Relaxed structures from a DFT study of one Al atom on free-standing pristine monolayer 1H-MoTe2

They can include metastable forms and reference structures, such as a clean host or a free molecule. Learned potentials proposed many of the starting structures, and made any amorphous part.

A slab (21 Mo and 42 Te atoms), relaxed in r2SCAN+rVV10:
63
Lattice="15.928 3.0653 0 -10.6187 12.2614 0 0 0 18" pbc="T T F"
Te 1.766 1.023 7.204
Te 5.306 1.023 7.205
Te -0.003 4.089 7.204
Te 3.536 4.089 7.203
Te 7.076 4.088 7.204
Te 10.615 4.089 7.204
Te 14.155 4.088 7.204
Te -5.313 7.154 7.204
Te -1.773 7.154 7.203
Te 1.766 7.154 7.204
Te 5.306 7.154 7.204
Te 8.846 7.154 7.203
Te 12.385 7.154 7.204
Te -7.083 10.219 7.203
Te -3.543 10.219 7.204
Te -0.004 10.219 7.204
Te 3.536 10.219 7.203
Te 7.075 10.219 7.204
Te -1.773 13.285 7.203
Te 1.766 13.285 7.205
Te 5.306 13.285 7.204
Mo -0.004 2.044 9
Mo 3.535 2.046 9
Mo 7.077 2.044 9
Mo 10.614 2.045 9
Mo -1.773 5.111 9
Mo 1.767 5.11 9
Mo 5.305 5.11 9
Mo 8.846 5.111 9
Mo 12.385 5.11 9
Mo -3.542 8.176 9
Mo -0.004 8.175 9
Mo 3.536 8.176 9
Mo 7.076 8.176 9
Mo 10.615 8.175 9
Mo -8.851 11.241 9
Mo -5.314 11.24 9
Mo -1.773 11.242 9
Mo 1.767 11.241 9
Mo 5.306 11.241 9
Mo 8.845 11.242 9
Mo 3.536 14.307 9
Te 1.766 1.023 10.796
Te 5.306 1.023 10.795
Te -0.003 4.089 10.796
Te 3.536 4.089 10.797
Te 7.076 4.088 10.796
Te 10.615 4.089 10.796
Te 14.155 4.088 10.797
Te -5.313 7.154 10.795
Te -1.773 7.154 10.796
Te 1.766 7.154 10.796
Te 5.306 7.154 10.796
Te 8.846 7.154 10.797
Te 12.385 7.154 10.796
Te -7.083 10.219 10.797
Te -3.543 10.219 10.796
Te -0.004 10.219 10.796
Te 3.536 10.219 10.797
Te 7.076 10.219 10.796
Te -1.773 13.285 10.797
Te 1.766 13.285 10.796
Te 5.306 13.285 10.796

A slab (1 Al, 21 Mo and 42 Te atoms, net moment 1 μB), relaxed in r2SCAN+rVV10:
64
Lattice="15.928 3.0653 0 -10.6187 12.2614 0 0 0 18" pbc="T T F"
Te 1.775 1.026 6.227
Te 5.308 1.024 6.225
Te 0.002 4.078 6.237
Te 3.54 4.085 6.223
Te 7.079 4.091 6.223
Te 10.611 4.092 6.228
Te -1.775 7.143 6.227
Te 12.378 7.147 6.234
Te -5.317 7.161 6.227
Te 1.769 7.151 6.224
Te 5.304 7.152 6.224
Te 8.845 7.153 6.224
Te -7.082 10.229 6.234
Te -3.531 10.22 6.226
Te 0.008 10.213 6.235
Te 3.537 10.21 6.228
Te 7.068 10.22 6.236
Te -1.765 13.292 6.237
Te 14.156 4.073 6.294
Te 1.78 13.289 6.292
Te 5.296 13.291 6.294
Mo 0.046 2.046 8.043
Mo 3.54 2.046 8.026
Mo 7.069 2.049 8.019
Mo 10.593 2.083 8.042
Mo -1.778 5.1 8.026
Mo 1.776 5.114 8.019
Mo 5.308 5.109 8.016
Mo 8.845 5.111 8.026
Mo 12.34 5.118 8.042
Mo -7.086 8.184 8.025
Mo -3.541 8.176 8.018
Mo -0.006 8.162 8.02
Mo 3.537 8.171 8.026
Mo 7.077 8.166 8.019
Mo 10.609 8.184 8.02
Mo -5.298 11.242 8.02
Mo -1.762 11.24 8.026
Mo 1.785 11.197 8.042
Mo 5.287 11.197 8.042
Mo -8.82 11.277 8.042
Mo 3.536 14.304 8.107
Te 5.313 1.024 9.816
Te -3.56 4.11 9.823
Te 0.013 4.107 9.818
Te 3.544 4.094 9.813
Te 7.069 4.091 9.814
Te 14.157 4.164 9.829
Te -1.778 7.147 9.815
Te 1.767 7.147 9.817
Te 5.309 7.144 9.813
Te -5.313 7.162 9.814
Te 8.843 7.157 9.816
Te -7.052 10.224 9.822
Te -3.533 10.216 9.815
Te -0.012 10.191 9.821
Te 7.087 10.196 9.819
Te 1.701 13.245 9.832
Te 5.374 13.245 9.828
Te -1.796 13.287 9.818
Te 1.802 1.04 9.852
Te 10.585 4.108 9.851
Te 3.536 10.18 9.851
Al 3.541 14.305 11.777

A slab (1 Al, 21 Mo and 42 Te atoms, net moment 1 μB), relaxed in r2SCAN+rVV10:
64
Lattice="15.928 3.0653 0 -10.6187 12.2614 0 0 0 18" pbc="T T F"
Te -7.041 10.207 6.129
Te 1.728 13.27 6.131
Te 1.766 1.031 6.184
Te -0.002 4.106 6.152
Te 3.54 4.088 6.16
Te 7.073 4.085 6.155
Te 10.608 4.08 6.166
Te 14.157 4.094 6.184
Te -5.313 7.153 6.167
Te -1.774 7.151 6.158
Te 1.77 7.153 6.156
Te 5.309 7.163 6.161
Te 8.848 7.152 6.152
Te 12.385 7.152 6.158
Te -3.529 10.217 6.157
Te 0.005 10.213 6.167
Te 3.539 10.226 6.151
Te 7.079 10.226 6.15
Te -5.307 13.274 6.162
Te -1.782 13.28 6.157
Te 5.309 13.329 6.231
Mo 7.074 2.041 7.955
Mo -0.003 2.109 7.971
Mo 3.564 2.053 7.955
Mo -1.769 5.111 7.959
Mo 1.764 5.114 7.958
Mo 5.309 5.114 7.951
Mo 8.836 5.111 7.953
Mo 12.361 5.121 7.955
Mo -7.088 8.187 7.958
Mo -3.536 8.179 7.955
Mo -0.001 8.164 7.955
Mo 3.53 8.186 7.952
Mo 7.09 8.186 7.951
Mo 10.615 8.17 7.953
Mo -8.709 11.232 7.967
Mo -5.298 11.221 7.961
Mo -1.769 11.24 7.956
Mo 1.777 11.249 7.959
Mo 5.309 11.198 7.953
Mo -0.017 14.286 7.96
Mo 3.398 14.295 7.967
Te 1.777 1.043 9.746
Te 3.549 4.098 9.748
Te 7.072 4.089 9.748
Te 10.595 4.085 9.747
Te 14.146 4.105 9.746
Te -5.311 7.15 9.742
Te 5.311 7.162 9.74
Te 8.846 7.152 9.75
Te 0.003 10.21 9.745
Te 5.309 13.312 9.669
Te -0.001 4.124 9.775
Te -1.774 7.155 9.753
Te 1.772 7.156 9.753
Te 12.376 7.16 9.752
Te -7.03 10.196 9.8
Te -3.525 10.214 9.757
Te 3.536 10.213 9.758
Te 7.082 10.213 9.757
Te -5.297 13.277 9.752
Te -1.785 13.279 9.757
Te 1.716 13.262 9.799
Al 5.31 15.196 11.871

A slab (1 Al, 21 Mo and 42 Te atoms, net moment 1 μB), relaxed in r2SCAN+rVV10:
64
Lattice="15.928 3.0653 0 -10.6187 12.2614 0 0 0 18" pbc="T T F"
Te -0.035 4.128 6.227
Te -7.062 10.165 6.228
Te 1.73 13.262 6.247
Te 5.243 1.013 6.326
Te 3.496 4.044 6.326
Te 7.046 4.071 6.275
Te 10.596 4.072 6.264
Te 14.139 4.074 6.283
Te -5.323 7.125 6.256
Te 1.738 7.141 6.275
Te 5.286 7.125 6.273
Te 8.832 7.129 6.26
Te 12.38 7.145 6.262
Te -1.799 7.154 6.255
Te -3.574 10.211 6.272
Te -0.036 10.216 6.262
Te 3.513 10.201 6.265
Te 7.069 10.199 6.268
Te -1.814 13.283 6.273
Te 5.29 13.268 6.286
Te 1.71 0.988 6.382
Mo 7.051 2.05 8.083
Mo -0.097 2.19 8.08
Mo -1.781 5.125 8.064
Mo 1.698 5.101 8.079
Mo 5.299 5.091 8.081
Mo 8.825 5.092 8.064
Mo 12.355 5.107 8.057
Mo -3.564 8.158 8.056
Mo -0.04 8.177 8.058
Mo 3.515 8.156 8.063
Mo 7.067 8.153 8.057
Mo 10.605 8.154 8.054
Mo -8.769 11.083 8.08
Mo -5.357 11.188 8.079
Mo -1.805 11.237 8.064
Mo 1.734 11.233 8.057
Mo 5.287 11.204 8.058
Mo 8.856 11.218 8.064
Mo -0.022 14.283 8.059
Mo 3.466 14.262 8.066
Mo 3.512 2.033 8.156
Te 1.628 0.941 9.813
Te 14.107 4.072 9.848
Te 7.066 10.195 9.849
Te 5.272 13.242 9.847
Te -0.059 4.145 9.929
Te 3.496 4.146 9.887
Te 7.075 4.088 9.884
Te 10.601 4.074 9.853
Te -5.318 7.117 9.857
Te 8.837 7.138 9.853
Te 12.37 7.145 9.851
Te -1.801 7.159 9.861
Te 1.729 7.169 9.856
Te 5.297 7.156 9.859
Te -7.06 10.134 9.929
Te -3.555 10.187 9.859
Te -0.031 10.216 9.856
Te 3.511 10.204 9.852
Te -5.289 13.222 9.889
Te -1.783 13.276 9.862
Te 1.727 13.257 9.873
Al 3.403 1.974 11.773

A slab (1 Al, 21 Mo and 42 Te atoms, net moment 1 μB), relaxed in r2SCAN+rVV10:
64
Lattice="15.928 3.0653 0 -10.6187 12.2614 0 0 0 18" pbc="T T F"
Te 5.303 13.283 5.912
Te 1.77 0.999 6.001
Te -3.54 4.095 6.03
Te 3.539 4.082 6.034
Te 7.081 4.082 6.037
Te 10.62 4.096 6.04
Te 14.151 4.094 5.966
Te 5.309 7.147 6.042
Te -1.768 7.159 6.034
Te 1.769 7.155 6.034
Te 8.846 7.153 6.03
Te -7.093 10.228 5.99
Te -3.537 10.221 6.035
Te 3.549 10.226 6.005
Te 7.074 10.212 5.969
Te -5.308 13.277 6.046
Te -1.766 13.283 6.035
Te 1.779 13.292 6.005
Te -0.001 4.081 6.052
Te -5.318 7.163 6.054
Te 0.009 10.224 6.053
Mo 5.364 11.297 7.747
Mo 3.609 14.331 7.747
Mo -0.013 1.976 7.805
Mo 3.513 2.026 7.821
Mo 7.089 2.042 7.836
Mo -1.784 5.117 7.832
Mo 1.782 5.113 7.834
Mo 5.311 5.094 7.834
Mo 8.84 5.12 7.832
Mo 12.424 5.103 7.815
Mo -3.531 8.188 7.835
Mo 0.004 8.168 7.837
Mo 3.542 8.192 7.818
Mo 7.081 8.211 7.816
Mo 10.611 8.162 7.83
Mo -8.92 11.179 7.753
Mo -5.338 11.215 7.822
Mo -1.776 11.249 7.838
Mo 1.81 11.265 7.821
Mo 8.777 11.275 7.805
Mo 0.018 14.305 7.818
Te 1.731 0.935 9.599
Te 14.188 4.028 9.628
Te -0.001 4.051 9.599
Te 3.532 4.067 9.629
Te 7.082 4.085 9.635
Te 10.635 4.091 9.611
Te 12.391 7.143 9.625
Te -5.346 7.174 9.597
Te -1.77 7.155 9.636
Te 1.784 7.165 9.629
Te 5.312 7.164 9.612
Te 8.835 7.17 9.626
Te -7.169 10.222 9.614
Te -3.556 10.223 9.633
Te 0.026 10.235 9.615
Te 3.605 10.278 9.599
Te 7.036 10.278 9.626
Te -5.323 13.27 9.615
Te -1.747 13.29 9.631
Te 1.853 13.316 9.598
Al 5.248 13.251 9.668
Te 5.25 13.255 12.088

A slab (1 Al, 21 Mo and 42 Te atoms, net moment 1 μB), relaxed in r2SCAN+rVV10:
64
Lattice="15.928 3.0653 0 -10.6187 12.2614 0 0 0 18" pbc="T T F"
Te -3.521 4.268 7.099
Te 5.495 13.131 7.104
Te -1.916 13.169 7.097
Te 1.827 1.028 7.169
Te 0.033 4.137 7.218
Te 3.57 4.095 7.209
Te 7.121 4.051 7.202
Te 14.178 4.271 7.181
Te 5.359 7.126 7.212
Te 8.907 7.108 7.2
Te -5.303 7.166 7.204
Te -1.737 7.186 7.191
Te 1.808 7.173 7.197
Te 7.164 10.136 7.165
Te -7.03 10.208 7.194
Te -3.556 10.172 7.182
Te -0.056 10.178 7.162
Te 3.58 10.21 7.23
Te 1.693 13.15 7.241
Te -5.32 13.269 7.204
Te 10.707 4.013 7.279
Mo 3.545 2.039 9
Mo 7.075 2.001 9
Mo 0.139 2.082 9
Mo 12.632 2.906 9
Mo 5.363 5.075 9
Mo 8.875 5.08 9
Mo -1.784 5.177 9
Mo 1.808 5.151 9
Mo 12.461 5.498 9
Mo 7.154 8.136 9
Mo -3.522 8.165 9
Mo 0.018 8.185 9
Mo 3.585 8.152 9
Mo 10.652 8.19 9
Mo 1.686 11.071 9
Mo 5.465 11.123 9
Mo -5.275 11.217 9
Mo -1.829 11.199 9
Mo 8.855 11.229 9
Mo -8.731 11.273 9
Mo -0.298 14.015 9
Al 4.472 14.589 9
Te 10.707 4.013 10.72
Te 1.827 1.028 10.831
Te 0.033 4.137 10.782
Te 3.57 4.095 10.791
Te 7.121 4.051 10.798
Te 14.178 4.271 10.819
Te 5.359 7.126 10.789
Te 8.907 7.108 10.8
Te -5.304 7.166 10.796
Te -1.737 7.186 10.809
Te 1.808 7.173 10.803
Te 7.164 10.136 10.836
Te -7.03 10.208 10.806
Te -3.556 10.172 10.818
Te -0.056 10.178 10.838
Te 3.58 10.21 10.77
Te 1.693 13.15 10.759
Te -5.32 13.269 10.796
Te -3.521 4.268 10.901
Te 5.495 13.131 10.896
Te -1.916 13.169 10.903

A slab (1 Al, 21 Mo and 42 Te atoms, net moment 1 μB), relaxed in r2SCAN+rVV10:
64
Lattice="15.928 3.0653 0 -10.6187 12.2614 0 0 0 18" pbc="T T F"
Te 0.003 4.245 7.071
Te -6.944 10.141 7.082
Te 1.626 13.209 7.082
Te 1.809 1.073 7.248
Te -3.534 4.1 7.2
Te 3.54 4.123 7.205
Te 7.06 4.085 7.207
Te 10.592 4.06 7.214
Te 14.109 4.127 7.247
Te -5.292 7.13 7.204
Te 8.858 7.138 7.204
Te -1.779 7.166 7.203
Te 1.783 7.18 7.204
Te 5.319 7.177 7.207
Te -3.514 10.208 7.195
Te -0.014 10.198 7.204
Te 3.52 10.228 7.2
Te 7.107 10.213 7.207
Te 5.313 13.23 7.248
Te -5.31 13.258 7.207
Te -1.812 13.27 7.199
Mo 7.056 2.031 9
Mo 3.584 2.087 9
Mo -0.008 2.446 9
Mo -1.738 5.119 9
Mo 1.737 5.133 9
Mo 5.301 5.136 9
Mo 8.831 5.094 9
Mo 12.335 5.142 9
Mo -7.033 8.189 9
Mo -3.539 8.178 9
Mo -0.004 8.165 9
Mo 3.541 8.199 9
Mo 7.106 8.176 9
Mo 10.633 8.162 9
Mo -8.501 11.07 9
Mo -5.291 11.182 9
Mo -1.772 11.231 9
Mo 5.31 11.177 9
Mo 1.728 11.258 9
Mo 3.191 14.126 9
Mo -0.03 14.243 9
Al 5.306 15.283 9
Te 1.809 1.073 10.752
Te -3.534 4.1 10.8
Te 3.54 4.123 10.795
Te 7.06 4.085 10.793
Te 10.592 4.06 10.786
Te 14.108 4.127 10.753
Te -5.292 7.13 10.796
Te 8.858 7.138 10.796
Te -1.779 7.166 10.796
Te 1.783 7.18 10.796
Te 5.319 7.176 10.793
Te -3.514 10.208 10.805
Te -0.014 10.198 10.796
Te 3.52 10.228 10.8
Te 7.107 10.213 10.793
Te 5.313 13.23 10.753
Te -5.31 13.258 10.793
Te -1.812 13.27 10.8
Te 0.003 4.245 10.929
Te -6.943 10.141 10.918
Te 1.625 13.209 10.918

A slab (21 Mo and 42 Te atoms), relaxed in r2SCAN+rVV10:
63
Lattice="15.928 3.0653 0 -10.6187 12.2614 0 0 0 18" pbc="T T F"
Te -3.513 4.21 7.105
Te -1.881 13.194 7.104
Te 1.766 1.001 7.213
Te 3.563 4.09 7.207
Te 7.13 4.058 7.209
Te 0.032 4.17 7.176
Te 14.247 4.182 7.19
Te 5.357 7.141 7.214
Te 8.906 7.105 7.2
Te -5.314 7.151 7.215
Te -1.749 7.167 7.201
Te 1.809 7.177 7.203
Te -7.057 10.195 7.174
Te -3.557 10.182 7.196
Te -0.057 10.178 7.164
Te 3.574 10.236 7.226
Te 7.126 10.178 7.17
Te 1.732 13.156 7.184
Te 5.379 13.239 7.205
Te -5.329 13.267 7.212
Te 10.767 3.991 7.311
Mo 3.532 2.044 9
Mo 7.092 2.003 9
Mo 0.072 2.188 9
Mo 12.787 2.828 9
Mo -1.763 5.135 9
Mo 1.794 5.14 9
Mo 5.352 5.083 9
Mo 8.903 5.073 9
Mo 12.518 5.43 9
Mo 7.153 8.15 9
Mo -3.528 8.159 9
Mo 0.012 8.184 9
Mo 3.58 8.174 9
Mo 10.659 8.159 9
Mo 1.674 11.11 9
Mo -8.761 11.206 9
Mo -5.303 11.207 9
Mo -1.8 11.218 9
Mo 5.417 11.176 9
Mo 8.837 11.239 9
Mo -0.22 14.016 9
Te 10.767 3.991 10.689
Te 1.766 1.001 10.787
Te 3.563 4.09 10.793
Te 7.13 4.058 10.791
Te 0.032 4.17 10.824
Te 14.247 4.182 10.81
Te 5.357 7.141 10.786
Te 8.906 7.106 10.8
Te -5.314 7.151 10.786
Te -1.749 7.167 10.799
Te 1.809 7.177 10.797
Te -7.057 10.195 10.826
Te -3.557 10.182 10.805
Te -0.057 10.178 10.836
Te 3.574 10.236 10.774
Te 7.126 10.178 10.831
Te 1.732 13.156 10.816
Te 5.379 13.239 10.795
Te -5.329 13.267 10.788
Te -3.513 4.21 10.895
Te -1.88 13.194 10.896
